Relaxed point defects in TiTa3Al8 (P4/mmm)

Each is one defect in a periodic cell, named by the atoms that it adds and removes. Nearby atoms may have rearranged, and its site needn't be the most stable one. Unless it was free, the lattice is the bulk crystal's, which may come from another functional.

One interstitial H atom (Al96HTa36Ti12, net moment 3.8 μB), relaxed in r2SCAN with the lattice free:
145
Lattice="7.7001 0 0 7.7001 7.7001 0 -19.2503 -19.2503 38.6151" pbc="T T T"
Ti 3.851 1.883 0.007
Ti 7.701 1.915 -0.003
Ti 5.819 3.851 0.007
Ti 9.584 3.851 0.007
Ti 7.701 5.787 -0.003
Ti 11.552 5.818 0.007
Ti 9.616 7.701 -0.003
Ti 13.488 7.701 -0.003
Al 1.927 1.927 2.069
Al 5.775 1.927 2.069
Al 5.775 5.775 2.069
Al 9.628 5.775 2.069
Ta 0.001 0.001 2.327
Ta 3.851 0.001 2.321
Ta 3.851 3.851 2.34
Ta 7.701 3.851 2.321
Al 0.001 -1.923 4.425
Al 3.851 -1.925 4.424
Al 1.925 0.001 4.425
Al 5.778 0.001 4.425
Al 3.851 1.926 4.424
Al 7.701 1.924 4.425
Al 5.776 3.851 4.424
Al 9.627 3.851 4.424
Al 0.001 0.001 6.509
Al 3.851 0.001 6.508
Al 3.851 3.851 6.514
Al 7.701 3.851 6.508
Ta -1.924 -1.925 6.605
Ta 1.927 -1.925 6.605
Ta 1.927 1.926 6.605
Ta 5.776 1.926 6.605
Al -1.923 -3.85 8.701
Al 1.926 -3.85 8.701
Al 0.001 -1.924 8.7
Al 3.851 -1.924 8.701
Al 1.926 0.001 8.7
Al 5.777 0.001 8.7
Al 3.851 1.925 8.701
Al 7.701 1.925 8.7
Al -1.924 -1.925 10.803
Al 1.926 -1.925 10.803
Al 1.926 1.926 10.803
Al 5.776 1.926 10.803
Ta -3.849 -3.85 10.856
Ta 0.001 -3.85 10.855
Ta 0.001 0.001 10.855
Ta 3.851 0.001 10.855
Al -3.849 -5.775 12.952
Al 0.001 -5.775 12.952
Al -1.924 -3.85 12.952
Al 1.926 -3.85 12.952
Al 0.001 -1.925 12.952
Al 3.851 -1.925 12.952
Al 1.926 0.001 12.952
Al 5.776 0.001 12.952
Ta -5.774 -5.775 15.101
Ta -1.924 -5.775 15.101
Al -3.849 -3.85 15.1
Al 0.001 -3.85 15.1
Ta -1.924 -1.924 15.101
Ta 1.926 -1.924 15.101
Al 0.001 0.001 15.1
Al 3.851 0.001 15.1
Al -5.774 -7.7 17.209
Al -1.924 -7.7 17.209
Al -3.849 -5.775 17.209
Al 0.001 -5.775 17.209
Al -1.924 -3.85 17.209
Al 1.926 -3.85 17.209
Al 0.001 -1.925 17.209
Al 3.851 -1.925 17.209
Ta -7.699 -7.7 19.303
Ta -3.849 -7.7 19.303
Ti -5.774 -5.775 19.303
Ti -1.924 -5.775 19.303
Ta -3.849 -3.85 19.304
Ta 0.001 -3.85 19.303
Ti -1.924 -1.925 19.303
Ti 1.926 -1.925 19.303
Al -7.699 -9.625 21.398
Al -3.849 -9.625 21.398
Al -5.774 -7.7 21.398
Al -1.924 -7.7 21.398
Al -3.849 -5.775 21.398
Al 0.001 -5.775 21.398
Al -1.924 -3.85 21.398
Al 1.926 -3.85 21.398
Al -11.549 -11.55 23.507
Al -7.699 -11.55 23.506
Ta -9.624 -9.625 23.506
Ta -5.774 -9.625 23.506
Al -7.699 -7.7 23.507
Al -3.849 -7.7 23.506
Ta -5.774 -5.775 23.506
Ta -1.924 -5.775 23.506
Al -9.624 -11.55 25.654
Al -5.774 -11.55 25.654
Al -7.699 -9.625 25.655
Al -3.849 -9.625 25.654
Al -5.774 -7.7 25.655
Al -1.924 -7.7 25.655
Al -3.849 -5.775 25.654
Al 0.001 -5.775 25.655
Al -13.474 -13.475 27.803
Al -9.624 -13.475 27.803
Ta -11.549 -11.55 27.752
Ta -7.699 -11.55 27.751
Al -9.624 -9.625 27.803
Al -5.774 -9.625 27.803
Ta -7.699 -7.7 27.751
Ta -3.849 -7.7 27.751
Al -11.549 -13.474 29.906
Al -7.699 -13.475 29.905
Al -9.624 -11.55 29.906
Al -5.773 -11.55 29.906
Al -7.699 -9.624 29.905
Al -3.849 -9.625 29.906
Al -5.774 -7.7 29.905
Al -1.923 -7.7 29.905
Ta -13.474 -13.475 32.002
Ta -9.624 -13.475 32.002
Ta -9.624 -9.625 32.002
Ta -5.774 -9.625 32.002
Al -15.399 -15.4 32.096
Al -11.549 -15.4 32.091
Al -11.549 -11.55 32.099
Al -7.699 -11.55 32.091
Al -13.471 -15.4 34.179
Al -9.626 -15.4 34.179
Al -11.549 -13.474 34.182
Al -7.699 -13.472 34.179
Al -9.624 -11.55 34.182
Al -5.773 -11.55 34.182
Al -7.699 -9.627 34.179
Al -3.849 -9.625 34.182
Ta -15.399 -15.4 36.256
Ta -11.549 -15.4 36.286
Ta -11.549 -11.55 36.28
Ta -7.699 -11.55 36.286
Al -17.324 -17.325 36.541
Al -13.473 -17.325 36.541
Al -13.473 -13.474 36.541
Al -9.624 -13.474 36.541
H -15.399 -15.4 38.203
